Relaxed structures from a DFT study of V on Si's site at the Si core of the basal 30° Shockley partial in SiC (P63mc)

They can include metastable forms and reference structures, such as a clean host or a free molecule. Learned potentials proposed many of the starting structures, and made any amorphous part.

The defect in the dipole's cell (C448Si447V, charge +1), relaxed in r2SCAN:
896
Lattice="19.1785 -20.1684 -0.681 18.2296 20.1684 0.7312 0 0 12.3107" pbc="T T T"
Si 11.869 0.264 0.046
Si 20.812 -2.2 0.131
C 15.395 -0.331 0.086
C 17.273 -17.956 0.194
Si 20.838 -17.332 0.197
C 20.888 -15.442 0.25
C 20.895 -5.354 0.24
Si 19.102 -4.73 0.228
C 19.05 -2.835 0.157
C 24.426 -2.802 0.181
Si 15.49 -2.22 0.192
Si 26.193 -2.131 0.195
C 15.554 -15.434 0.287
Si 19.116 -14.808 0.261
C 19.141 -12.914 0.291
C 24.502 -12.927 0.314
Si 15.586 -12.288 0.326
Si 20.926 -12.29 0.292
C 15.592 -10.405 0.325
C 20.932 -10.399 0.302
Si 17.369 -9.773 0.302
Si 22.713 -9.764 0.322
C 17.361 -7.88 0.283
C 22.705 -7.862 0.315
Si 15.581 -7.262 0.298
Si 20.916 -7.246 0.282
C 15.561 -5.377 0.271
Si 13.781 -4.757 0.311
Si 24.465 -4.7 0.275
C 13.741 -2.864 0.275
Si 10.25 -2.319 0.337
C 13.806 -12.905 0.365
C 10.257 -10.393 0.427
C 26.288 -10.403 0.383
Si 12.037 -9.775 0.376
C 12.033 -7.894 0.356
Si 10.253 -7.286 0.417
Si 26.28 -7.219 0.391
C 10.249 -5.415 0.421
C 26.276 -5.302 0.357
Si 28.07 -9.772 0.45
C 28.065 -7.854 0.477
Si 8.48 -4.786 0.496
Si 29.899 -4.712 0.544
C 8.487 -2.907 0.536
C 31.675 -5.345 0.597
C 29.985 -2.8 0.64
Si 8.668 0.247 0.592
C 3.221 -2.845 0.667
Si 5.001 -2.222 0.651
Si 31.795 -2.179 0.707
C 5.075 -0.328 0.749
C 31.888 -0.291 0.844
Si 3.328 0.312 0.778
Si 35.43 0.324 0.841
Si 30.162 0.365 0.947
C 3.427 2.202 0.874
Si 7.052 2.786 0.938
C 8.848 2.114 0.989
C 30.208 2.248 1.035
Si 33.746 2.849 0.965
C 7.091 4.685 0.996
Si 5.304 5.337 0.965
Si 7.112 7.858 1.04
Si 28.483 2.973 1.145
Si 10.698 5.295 1.122
Si 32.02 5.375 1.071
C 10.69 7.212 1.123
C 28.491 4.823 1.163
Si 26.709 5.42 1.241
C 26.709 7.295 1.232
Si 12.473 7.851 1.206
Si 28.488 7.904 1.173
C 12.465 9.755 1.216
Si 24.927 10.398 1.228
C 24.929 12.279 1.223
Si 12.474 12.919 1.249
C 24.998 2.251 1.315
C 12.498 4.684 1.258
C 23.183 4.752 1.321
Si 16.077 5.349 1.327
Si 21.403 5.373 1.342
C 16.053 7.246 1.283
C 21.384 7.264 1.309
Si 17.828 7.875 1.304
Si 23.154 7.896 1.284
C 17.818 9.765 1.292
C 23.15 9.775 1.266
Si 14.249 10.388 1.262
Si 19.598 10.398 1.292
C 14.253 12.293 1.282
C 19.604 12.292 1.3
Si 17.83 12.913 1.309
Si 23.16 12.907 1.27
C 17.855 14.804 1.341
C 23.175 14.79 1.301
Si 16.087 15.437 1.341
Si 21.412 15.43 1.338
Si 25.063 0.356 1.44
C 14.341 2.189 1.422
C 19.706 2.215 1.427
Si 12.524 2.785 1.353
Si 17.916 2.837 1.426
Si 23.22 2.866 1.371
C 17.866 4.726 1.358
C 16.139 17.334 1.405
Si 17.931 17.964 1.42
C 23.34 -0.299 1.525
Si 19.803 0.321 1.533
C 18.007 19.859 1.498
C 18.058 -0.322 1.573
Si 14.451 0.298 1.6
C 19.933 -17.959 1.722
Si 18.171 -17.327 1.742
C 16.392 -2.847 1.731
C 21.727 -2.824 1.692
Si 18.147 -2.21 1.684
Si 23.494 -2.182 1.688
C 12.663 -0.352 1.694
C 18.217 -15.439 1.795
Si 16.449 -14.804 1.826
Si 21.794 -14.815 1.798
C 21.819 -12.916 1.828
Si 18.253 -12.29 1.835
C 18.26 -10.402 1.839
Si 20.038 -9.769 1.837
C 14.694 -7.882 1.846
C 20.03 -7.873 1.823
Si 18.246 -7.254 1.815
C 18.224 -5.366 1.779
C 23.579 -5.336 1.816
Si 16.439 -4.74 1.792
Si 21.777 -4.72 1.773
C 27.213 -2.718 1.805
Si 12.828 -2.235 1.807
C 16.471 -12.913 1.856
Si 12.924 -12.275 1.915
Si 23.606 -12.295 1.85
C 12.928 -10.399 1.907
C 23.609 -10.397 1.868
Si 14.702 -9.772 1.867
Si 25.392 -9.763 1.913
C 25.386 -7.849 1.919
Si 12.913 -7.267 1.883
Si 23.594 -7.233 1.859
C 12.894 -5.381 1.867
Si 11.113 -4.759 1.944
Si 27.189 -4.659 1.9
Si 9.365 -9.775 1.975
C 9.363 -7.9 1.962
Si 7.59 -7.277 2.022
Si 28.966 -7.228 2.033
C 7.598 -5.402 2.045
C 28.976 -5.313 2.048
C 11.067 -2.833 1.951
Si 5.84 -4.751 2.106
Si 7.666 -2.26 2.117
Si 32.589 -4.722 2.165
C 5.877 -2.857 2.164
C 32.648 -2.824 2.241
Si 2.352 -2.209 2.217
Si 29.052 -2.146 2.163
C 7.827 -0.368 2.195
Si 34.448 -2.199 2.274
C 2.422 -0.314 2.295
Si 0.672 0.32 2.318
Si 6.027 0.286 2.278
C 34.527 -0.305 2.369
Si 32.775 0.336 2.413
Si 27.635 0.548 2.367
C 6.127 2.174 2.445
Si 4.346 2.819 2.43
C 29.277 -0.289 2.468
C 32.85 2.222 2.501
C 4.395 4.713 2.488
Si 9.782 2.726 2.619
Si 31.1 2.869 2.577
C 9.792 4.646 2.625
C 31.127 4.751 2.618
Si 8.002 5.308 2.559
C 8.008 7.222 2.584
C 27.62 2.365 2.705
Si 29.371 5.419 2.696
C 29.377 7.293 2.704
Si 9.793 7.848 2.652
C 9.787 9.756 2.679
Si 11.57 10.39 2.746
Si 25.849 2.919 2.825
C 25.828 4.789 2.798
Si 13.395 5.328 2.799
Si 24.053 5.397 2.844
C 13.375 7.231 2.76
C 18.721 7.255 2.85
C 24.044 7.28 2.821
Si 15.155 7.865 2.81
Si 20.494 7.884 2.846
Si 25.818 7.903 2.777
C 15.144 9.759 2.806
C 20.486 9.769 2.83
C 25.816 9.775 2.759
Si 16.927 10.393 2.829
Si 22.263 10.401 2.809
C 11.57 12.302 2.772
C 16.933 12.291 2.843
C 22.268 12.289 2.811
Si 15.155 12.913 2.832
Si 20.497 12.914 2.84
C 11.607 2.135 2.896
C 22.356 2.229 2.929
Si 15.239 2.823 2.949
C 15.191 4.713 2.867
C 20.527 4.735 2.893
Si 18.745 5.361 2.889
C 15.181 14.808 2.864
C 20.518 14.8 2.871
Si 18.753 15.435 2.89
C 18.798 17.329 2.949
C 26.054 -0.249 2.989
Si 22.441 0.336 3.045
C 17.038 2.206 2.974
Si 20.574 2.848 2.951
C 15.403 -0.335 3.13
C 20.697 -0.312 3.091
Si 17.148 0.31 3.087
C 19.048 -2.835 3.237
Si 20.81 -2.2 3.211
C 17.273 -17.956 3.272
Si 20.84 -17.333 3.273
C 20.889 -15.442 3.327
Si 19.116 -14.809 3.338
C 15.562 -5.377 3.345
C 20.894 -5.355 3.319
Si 19.101 -4.73 3.306
C 13.742 -2.868 3.332
C 24.448 -2.788 3.256
Si 15.49 -2.223 3.257
Si 26.231 -2.119 3.276
Si 11.792 0.254 3.295
C 15.555 -15.434 3.365
C 13.807 -12.904 3.443
C 19.141 -12.914 3.369
C 24.5 -12.924 3.391
Si 15.586 -12.287 3.402
Si 20.926 -12.291 3.369
C 15.593 -10.405 3.4
C 20.932 -10.399 3.379
Si 17.369 -9.773 3.379
Si 22.713 -9.765 3.4
C 12.033 -7.894 3.434
C 17.361 -7.88 3.359
C 22.704 -7.863 3.393
Si 15.582 -7.262 3.375
Si 20.915 -7.246 3.36
C 26.282 -5.299 3.43
Si 13.782 -4.759 3.383
Si 24.475 -4.692 3.351
C 10.257 -10.391 3.506
C 26.288 -10.403 3.461
Si 12.037 -9.775 3.452
Si 28.071 -9.77 3.527
Si 10.253 -7.288 3.486
Si 26.284 -7.214 3.466
C 10.248 -5.418 3.492
C 28.067 -7.853 3.552
Si 8.477 -4.792 3.585
Si 29.897 -4.702 3.627
C 8.475 -2.918 3.646
Si 10.229 -2.317 3.598
C 31.674 -5.349 3.676
C 3.222 -2.845 3.739
C 29.941 -2.803 3.699
Si 5.002 -2.222 3.72
Si 31.757 -2.184 3.783
C 5.084 -0.327 3.793
Si 3.332 0.312 3.835
Si 8.595 0.262 3.841
C 31.865 -0.292 3.938
Si 35.431 0.323 3.92
C 3.43 2.202 3.949
Si 30.112 0.357 4.019
Si 7.037 2.802 4.023
Si 33.746 2.849 4.044
Si 5.301 5.342 4.043
C 8.813 2.138 4.086
C 30.207 2.241 4.115
C 7.083 4.695 4.075
Si 7.111 7.858 4.118
C 10.219 -0.507 4.16
Si 28.476 2.929 4.231
C 28.486 4.801 4.245
Si 10.7 5.296 4.196
Si 32.021 5.377 4.15
C 10.691 7.212 4.2
C 12.503 4.688 4.329
Si 26.712 5.416 4.319
C 26.71 7.293 4.309
Si 12.473 7.851 4.283
Si 28.487 7.907 4.251
C 12.465 9.754 4.293
C 23.15 9.775 4.343
Si 14.25 10.388 4.339
Si 24.927 10.399 4.305
C 24.93 12.28 4.3
Si 12.474 12.921 4.327
Si 23.16 12.908 4.345
C 24.998 2.261 4.388
Si 12.537 2.795 4.425
Si 23.221 2.867 4.445
C 17.864 4.725 4.436
C 23.182 4.753 4.398
Si 16.075 5.348 4.405
Si 21.403 5.373 4.419
C 16.052 7.245 4.361
C 21.384 7.264 4.387
Si 17.828 7.875 4.382
Si 23.154 7.897 4.361
C 17.818 9.765 4.37
Si 19.598 10.398 4.37
C 14.254 12.291 4.36
C 19.604 12.291 4.378
Si 17.83 12.913 4.387
C 17.855 14.804 4.419
C 23.175 14.791 4.374
Si 16.086 15.437 4.419
Si 21.412 15.43 4.413
Si 25.107 0.372 4.497
C 14.357 2.191 4.494
C 19.703 2.215 4.505
Si 17.914 2.835 4.504
C 16.139 17.333 4.484
Si 17.93 17.964 4.499
C 23.361 -0.29 4.584
Si 19.793 0.32 4.612
C 18.007 19.859 4.577
C 18.04 -0.321 4.654
Si 14.536 0.297 4.662
C 19.936 -17.96 4.799
Si 18.172 -17.328 4.819
Si 21.78 -4.718 4.848
C 16.381 -2.843 4.81
C 21.732 -2.821 4.766
Si 18.139 -2.21 4.762
Si 23.5 -2.174 4.756
C 12.847 -0.367 4.75
C 18.217 -15.44 4.873
Si 16.449 -14.804 4.904
Si 21.791 -14.811 4.876
C 16.471 -12.912 4.934
C 21.818 -12.914 4.906
Si 18.252 -12.29 4.913
Si 23.606 -12.295 4.929
C 18.259 -10.402 4.917
C 23.61 -10.397 4.946
Si 14.707 -9.778 4.945
Si 20.037 -9.769 4.915
C 14.705 -7.895 4.924
C 20.028 -7.873 4.9
Si 18.244 -7.254 4.893
Si 23.595 -7.233 4.934
C 12.928 -5.42 4.944
C 18.22 -5.365 4.856
C 23.581 -5.336 4.889
Si 16.434 -4.738 4.87
C 27.198 -2.731 4.891
Si 12.873 -2.262 4.881
Si 12.925 -12.274 4.992
C 12.929 -10.398 4.985
Si 25.393 -9.762 4.99
C 9.365 -7.892 5.041
C 25.387 -7.848 4.994
Si 12.93 -7.287 4.961
Si 11.154 -4.839 5.018
Si 27.187 -4.661 4.978
C 11.167 -3.009 5.02
Si 9.366 -9.771 5.053
Si 7.589 -7.279 5.101
Si 28.966 -7.229 5.11
C 7.59 -5.407 5.126
C 28.973 -5.321 5.128
Si 5.83 -4.757 5.184
Si 32.587 -4.725 5.239
C 5.845 -2.871 5.244
Si 7.603 -2.252 5.199
Si 29.019 -2.146 5.224
C 32.639 -2.828 5.31
Si 2.359 -2.209 5.295
Si 34.44 -2.2 5.347
C 7.616 -0.358 5.296
C 2.441 -0.314 5.371
C 34.531 -0.306 5.444
Si 0.68 0.318 5.395
Si 5.931 0.303 5.369
C 29.162 -0.264 5.52
Si 32.782 0.333 5.476
C 6.102 2.188 5.525
Si 4.336 2.831 5.511
C 32.851 2.221 5.577
Si 31.101 2.866 5.645
C 4.389 4.721 5.566
Si 8.003 5.309 5.636
Si 9.8 2.739 5.687
C 9.797 4.653 5.702
C 31.128 4.75 5.694
C 8.008 7.222 5.662
Si 9.793 7.847 5.73
C 27.591 2.371 5.778
Si 29.372 5.421 5.764
C 13.374 7.229 5.839
C 29.378 7.295 5.778
C 9.787 9.756 5.756
C 25.817 9.778 5.836
Si 11.57 10.39 5.823
C 11.569 12.301 5.85
C 10.245 -0.516 5.899
Si 25.836 2.93 5.898
C 15.19 4.713 5.948
C 25.822 4.797 5.877
Si 13.393 5.325 5.88
Si 24.05 5.401 5.922
C 18.722 7.255 5.927
C 24.042 7.283 5.898
Si 15.154 7.864 5.888
Si 20.494 7.884 5.923
Si 25.818 7.904 5.854
C 15.144 9.759 5.884
C 20.487 9.77 5.907
Si 16.926 10.393 5.907
Si 22.263 10.402 5.887
C 16.932 12.29 5.921
C 22.269 12.291 5.889
Si 15.155 12.913 5.909
Si 20.498 12.914 5.917
C 15.18 14.807 5.941
C 20.52 14.801 5.949
C 25.946 -0.284 6.043
C 11.638 2.154 5.955
C 22.359 2.229 6.005
Si 15.235 2.822 6.03
Si 20.576 2.847 6.028
C 20.528 4.735 5.97
Si 18.745 5.36 5.966
Si 18.754 15.435 5.967
C 18.801 17.33 6.027
Si 22.451 0.336 6.11
Si 27.588 0.555 6.14
C 17.035 2.206 6.056
C 15.395 -0.331 6.242
C 20.705 -0.312 6.163
Si 11.869 0.264 6.202
Si 17.143 0.311 6.185
C 17.273 -17.957 6.349
C 19.048 -2.835 6.311
C 24.427 -2.801 6.334
Si 15.489 -2.22 6.348
Si 20.81 -2.2 6.283
Si 26.197 -2.136 6.339
Si 20.838 -17.332 6.352
C 15.554 -15.435 6.443
C 20.889 -15.442 6.405
Si 19.116 -14.808 6.416
C 19.141 -12.914 6.447
Si 20.926 -12.29 6.447
C 17.361 -7.88 6.439
Si 20.916 -7.246 6.437
C 15.561 -5.377 6.426
C 20.894 -5.355 6.394
Si 19.101 -4.73 6.382
Si 24.468 -4.699 6.428
C 13.741 -2.864 6.431
C 13.805 -12.906 6.522
C 24.502 -12.927 6.469
Si 15.585 -12.288 6.481
C 15.592 -10.405 6.481
C 20.932 -10.399 6.457
C 26.288 -10.404 6.538
Si 12.037 -9.775 6.532
Si 17.369 -9.773 6.457
Si 22.713 -9.765 6.477
C 12.033 -7.894 6.512
C 22.705 -7.862 6.47
Si 15.581 -7.262 6.454
Si 26.282 -7.215 6.544
C 26.278 -5.301 6.509
Si 13.781 -4.757 6.466
Si 10.25 -2.319 6.492
C 10.257 -10.393 6.583
Si 28.07 -9.772 6.605
C 28.066 -7.856 6.63
Si 10.253 -7.286 6.573
C 10.249 -5.415 6.577
Si 8.48 -4.786 6.651
Si 29.896 -4.703 6.695
C 8.487 -2.907 6.691
Si 8.668 0.247 6.747
C 31.673 -5.35 6.753
C 3.222 -2.845 6.823
C 29.939 -2.803 6.761
Si 5.001 -2.222 6.806
Si 31.756 -2.19 6.85
C 5.075 -0.328 6.904
Si 3.328 0.312 6.934
C 31.882 -0.297 6.996
Si 35.429 0.323 6.994
C 3.427 2.202 7.03
Si 30.146 0.346 7.065
C 8.848 2.114 7.145
Si 7.052 2.787 7.094
Si 33.745 2.848 7.119
Si 5.304 5.337 7.12
C 30.202 2.24 7.184
C 7.091 4.685 7.151
Si 32.019 5.373 7.228
Si 7.112 7.858 7.195
Si 28.48 2.973 7.297
C 28.491 4.825 7.319
Si 10.698 5.295 7.277
C 10.69 7.212 7.279
Si 28.488 7.904 7.328
C 12.498 4.684 7.413
Si 26.709 5.421 7.395
C 16.053 7.246 7.439
C 26.709 7.296 7.387
Si 12.473 7.851 7.361
Si 23.154 7.896 7.439
C 12.465 9.754 7.371
C 17.818 9.765 7.448
C 23.15 9.775 7.421
Si 14.25 10.388 7.417
Si 19.598 10.398 7.448
Si 24.927 10.398 7.383
C 14.253 12.291 7.438
C 24.929 12.279 7.379
Si 12.474 12.92 7.403
Si 23.16 12.907 7.425
C 24.997 2.252 7.469
Si 12.524 2.785 7.509
Si 23.22 2.866 7.525
C 17.866 4.726 7.513
C 23.182 4.752 7.477
Si 16.077 5.349 7.482
Si 21.403 5.373 7.497
C 21.384 7.264 7.465
Si 17.828 7.875 7.459
C 19.604 12.292 7.455
Si 17.829 12.914 7.464
C 17.854 14.804 7.496
C 23.175 14.79 7.457
Si 16.085 15.437 7.496
Si 21.412 15.43 7.493
Si 25.064 0.356 7.586
C 14.341 2.189 7.577
C 19.706 2.215 7.582
Si 17.916 2.837 7.581
C 16.134 17.333 7.559
Si 17.928 17.964 7.575
C 18.058 -0.322 7.729
C 23.338 -0.298 7.677
Si 19.804 0.321 7.688
C 18.006 19.859 7.652
C 21.721 -2.824 7.844
Si 18.147 -2.211 7.839
Si 23.485 -2.182 7.832
C 12.663 -0.352 7.849
Si 14.451 0.298 7.755
C 19.933 -17.959 7.877
Si 18.171 -17.327 7.896
C 18.224 -5.366 7.934
Si 16.439 -4.74 7.947
Si 21.775 -4.72 7.926
C 16.392 -2.847 7.886
C 18.217 -15.439 7.95
Si 16.449 -14.804 7.981
Si 21.794 -14.815 7.953
C 16.472 -12.914 8.011
C 21.819 -12.916 7.984
Si 18.253 -12.29 7.99
Si 23.606 -12.295 8.005
C 18.26 -10.402 7.995
C 23.609 -10.397 8.023
Si 14.702 -9.772 8.022
Si 20.038 -9.769 7.993
C 14.694 -7.882 8.002
C 20.03 -7.873 7.978
Si 12.913 -7.267 8.038
Si 18.246 -7.254 7.97
Si 23.593 -7.234 8.013
C 12.894 -5.381 8.022
C 23.577 -5.337 7.969
C 27.197 -2.724 7.963
Si 12.828 -2.235 7.962
Si 12.924 -12.276 8.07
C 12.928 -10.4 8.062
Si 9.365 -9.775 8.13
Si 25.392 -9.764 8.067
C 9.363 -7.901 8.117
C 25.385 -7.85 8.072
Si 11.114 -4.759 8.099
Si 27.184 -4.66 8.052
C 11.067 -2.833 8.106
Si 7.59 -7.277 8.178
Si 28.964 -7.232 8.186
C 7.598 -5.402 8.201
C 28.971 -5.319 8.202
Si 5.84 -4.751 8.261
Si 32.585 -4.725 8.315
C 5.877 -2.857 8.319
Si 7.666 -2.26 8.273
Si 29.028 -2.154 8.281
C 32.633 -2.826 8.389
Si 2.352 -2.209 8.372
Si 34.441 -2.199 8.425
C 7.827 -0.368 8.351
C 2.422 -0.314 8.45
Si 6.027 0.286 8.433
C 34.527 -0.306 8.523
Si 0.672 0.319 8.473
Si 27.63 0.55 8.5
C 29.272 -0.297 8.612
Si 32.775 0.333 8.554
C 6.127 2.174 8.6
Si 4.346 2.819 8.586
C 4.395 4.713 8.643
C 32.848 2.218 8.654
Si 31.096 2.857 8.723
Si 8.002 5.308 8.714
C 8.008 7.222 8.739
Si 9.781 2.726 8.775
C 9.792 4.646 8.78
C 31.125 4.744 8.774
Si 9.793 7.847 8.807
C 9.787 9.756 8.834
C 27.619 2.365 8.86
Si 29.37 5.417 8.851
C 13.375 7.231 8.915
C 29.377 7.292 8.86
Si 25.818 7.903 8.932
C 25.816 9.775 8.914
Si 11.57 10.389 8.9
C 11.569 12.301 8.927
Si 25.849 2.919 8.978
C 15.191 4.713 9.022
C 20.527 4.735 9.048
C 25.828 4.789 8.953
Si 13.395 5.328 8.954
Si 18.745 5.36 9.045
Si 24.053 5.397 8.999
C 18.721 7.255 9.005
C 24.044 7.28 8.976
Si 15.155 7.865 8.966
Si 20.494 7.884 9.001
C 15.144 9.759 8.962
C 20.486 9.77 8.985
Si 16.927 10.393 8.984
Si 22.263 10.401 8.965
C 16.932 12.291 8.998
C 22.268 12.289 8.967
Si 15.155 12.913 8.986
Si 20.497 12.914 8.995
C 15.179 14.808 9.019
C 20.518 14.801 9.026
Si 18.752 15.435 9.044
C 26.047 -0.247 9.14
C 11.607 2.135 9.051
C 17.038 2.205 9.13
C 22.356 2.229 9.084
Si 15.239 2.823 9.104
Si 20.574 2.848 9.106
C 18.798 17.329 9.103
C 20.698 -0.312 9.246
Si 17.148 0.31 9.242
Si 22.441 0.336 9.198
C 15.403 -0.335 9.286
C 17.273 -17.956 9.426
Si 20.839 -17.333 9.428
C 19.047 -2.835 9.393
C 24.425 -2.791 9.402
Si 15.49 -2.223 9.413
Si 20.808 -2.2 9.365
Si 26.193 -2.116 9.403
C 15.554 -15.435 9.52
C 20.889 -15.442 9.483
Si 19.116 -14.809 9.493
C 19.141 -12.914 9.524
C 24.5 -12.924 9.547
Si 20.926 -12.291 9.524
C 20.932 -10.399 9.535
Si 17.369 -9.773 9.534
C 17.362 -7.88 9.515
C 22.704 -7.863 9.548
Si 15.582 -7.262 9.531
Si 20.915 -7.246 9.515
C 15.562 -5.377 9.501
C 20.894 -5.355 9.474
Si 13.782 -4.759 9.539
Si 19.101 -4.73 9.462
Si 24.467 -4.694 9.503
C 13.742 -2.868 9.487
Si 11.792 0.254 9.45
C 13.807 -12.906 9.598
Si 15.586 -12.288 9.557
C 15.592 -10.405 9.555
C 26.287 -10.404 9.616
Si 12.037 -9.775 9.607
Si 22.712 -9.766 9.555
C 12.033 -7.894 9.589
Si 10.253 -7.288 9.641
Si 26.28 -7.22 9.62
C 10.248 -5.417 9.647
C 26.275 -5.304 9.58
C 10.257 -10.392 9.661
Si 28.07 -9.773 9.683
C 28.065 -7.855 9.708
Si 8.477 -4.792 9.74
C 31.674 -5.349 9.832
Si 29.895 -4.727 9.77
C 8.475 -2.918 9.802
C 29.952 -2.816 9.827
Si 10.229 -2.318 9.753
C 3.222 -2.845 9.894
Si 5.002 -2.222 9.875
Si 31.779 -2.177 9.943
C 5.084 -0.327 9.948
Si 3.332 0.312 9.991
Si 8.594 0.262 9.997
C 31.875 -0.293 10.09
Si 30.126 0.336 10.147
Si 35.431 0.324 10.073
C 3.43 2.202 10.104
C 8.813 2.138 10.241
Si 7.037 2.802 10.179
Si 33.746 2.849 10.195
C 7.083 4.695 10.231
Si 5.301 5.342 10.198
C 10.218 -0.508 10.315
C 30.203 2.224 10.274
Si 32.021 5.374 10.304
Si 7.111 7.858 10.273
Si 28.475 2.924 10.383
C 28.487 4.796 10.401
Si 10.7 5.296 10.351
C 10.691 7.212 10.355
Si 12.473 7.85 10.438
Si 28.487 7.906 10.406
C 12.465 9.754 10.449
C 24.998 2.26 10.543
C 12.503 4.688 10.484
Si 26.712 5.413 10.473
C 16.052 7.245 10.517
C 21.384 7.264 10.542
C 26.71 7.291 10.465
Si 17.828 7.875 10.537
Si 23.154 7.896 10.517
C 17.818 9.765 10.525
C 23.15 9.775 10.498
Si 14.25 10.387 10.495
Si 19.598 10.398 10.526
Si 24.927 10.399 10.46
C 14.253 12.291 10.516
C 19.604 12.291 10.533
C 24.93 12.28 10.455
Si 12.474 12.916 10.481
Si 17.83 12.913 10.542
Si 23.16 12.908 10.501
C 23.175 14.791 10.529
Si 25.105 0.373 10.648
C 14.357 2.191 10.649
Si 12.537 2.795 10.58
Si 23.221 2.867 10.6
C 17.864 4.724 10.591
C 23.182 4.752 10.554
Si 16.076 5.347 10.561
Si 21.403 5.373 10.574
C 17.854 14.804 10.574
Si 16.086 15.437 10.573
Si 21.412 15.43 10.568
C 16.137 17.333 10.636
C 23.361 -0.29 10.74
C 19.703 2.215 10.661
Si 17.914 2.835 10.66
Si 17.93 17.964 10.652
C 18.007 19.859 10.732
C 18.04 -0.321 10.809
Si 14.536 0.297 10.817
Si 19.794 0.32 10.768
C 21.729 -2.821 10.922
Si 18.14 -2.21 10.918
Si 23.494 -2.174 10.91
C 12.847 -0.367 10.906
C 19.936 -17.96 10.954
Si 18.172 -17.328 10.974
C 18.217 -15.44 11.028
Si 21.791 -14.812 11.032
Si 18.244 -7.254 11.048
C 18.221 -5.365 11.012
C 23.579 -5.336 11.045
Si 16.434 -4.738 11.025
Si 21.778 -4.718 11.004
C 16.382 -2.843 10.965
C 27.127 -2.75 11.012
Si 12.873 -2.262 11.036
Si 16.449 -14.804 11.059
C 16.471 -12.913 11.089
C 21.818 -12.914 11.062
Si 12.925 -12.275 11.147
Si 18.253 -12.29 11.068
Si 23.606 -12.295 11.084
C 12.929 -10.398 11.14
C 18.259 -10.402 11.073
C 23.609 -10.397 11.101
Si 14.707 -9.778 11.1
Si 20.037 -9.769 11.071
Si 25.392 -9.763 11.146
C 14.705 -7.895 11.079
C 20.028 -7.873 11.056
Si 12.93 -7.287 11.116
Si 23.594 -7.233 11.09
C 12.928 -5.42 11.099
Si 27.165 -4.678 11.13
Si 9.366 -9.772 11.208
C 9.365 -7.892 11.196
C 25.386 -7.848 11.151
Si 11.154 -4.839 11.173
C 11.168 -3.009 11.175
Si 7.589 -7.279 11.257
Si 28.962 -7.235 11.266
C 7.59 -5.407 11.281
C 28.967 -5.312 11.282
Si 5.83 -4.757 11.339
Si 32.591 -4.725 11.395
C 5.844 -2.871 11.399
Si 7.603 -2.252 11.354
Si 2.359 -2.209 11.45
V 28.998 -2.175 11.386
C 32.649 -2.827 11.468
Si 34.451 -2.199 11.503
C 7.616 -0.358 11.451
C 2.441 -0.314 11.526
Si 5.931 0.303 11.524
C 34.533 -0.305 11.599
Si 0.68 0.318 11.55
Si 32.787 0.339 11.632
C 29.186 -0.272 11.708
C 6.102 2.188 11.681
C 32.853 2.222 11.731
Si 4.335 2.831 11.666
C 4.389 4.721 11.721
Si 9.8 2.739 11.842
Si 31.102 2.864 11.8
C 31.127 4.748 11.848
Si 8.003 5.309 11.791
C 8.008 7.222 11.817
C 27.595 2.36 11.934
C 9.797 4.653 11.857
Si 29.373 5.42 11.919
C 29.378 7.293 11.933
Si 9.793 7.846 11.885
C 9.787 9.756 11.912
C 25.824 4.793 12.032
Si 13.393 5.325 12.035
C 13.374 7.229 11.994
Si 15.154 7.864 12.044
Si 25.818 7.904 12.009
C 15.144 9.759 12.04
C 25.817 9.777 11.991
Si 11.569 10.389 11.978
Si 22.263 10.402 12.042
C 11.568 12.302 12.005
C 22.269 12.291 12.044
C 10.245 -0.516 12.055
C 11.638 2.154 12.111
Si 25.835 2.926 12.054
C 15.189 4.713 12.103
C 20.529 4.735 12.125
Si 18.745 5.36 12.122
Si 24.051 5.399 12.077
C 18.722 7.255 12.082
C 24.043 7.282 12.054
Si 20.494 7.884 12.079
C 20.487 9.77 12.063
Si 16.927 10.392 12.062
C 16.932 12.29 12.076
Si 15.156 12.913 12.064
Si 20.498 12.914 12.072
C 15.181 14.807 12.097
C 20.52 14.802 12.104
Si 18.754 15.435 12.122
C 25.944 -0.285 12.203
C 17.035 2.206 12.212
C 22.36 2.229 12.161
Si 15.235 2.822 12.185
Si 20.576 2.847 12.184
C 18.801 17.331 12.181
C 20.706 -0.312 12.319
Si 17.143 0.311 12.341
Si 22.452 0.336 12.267
Si 27.58 0.549 12.312
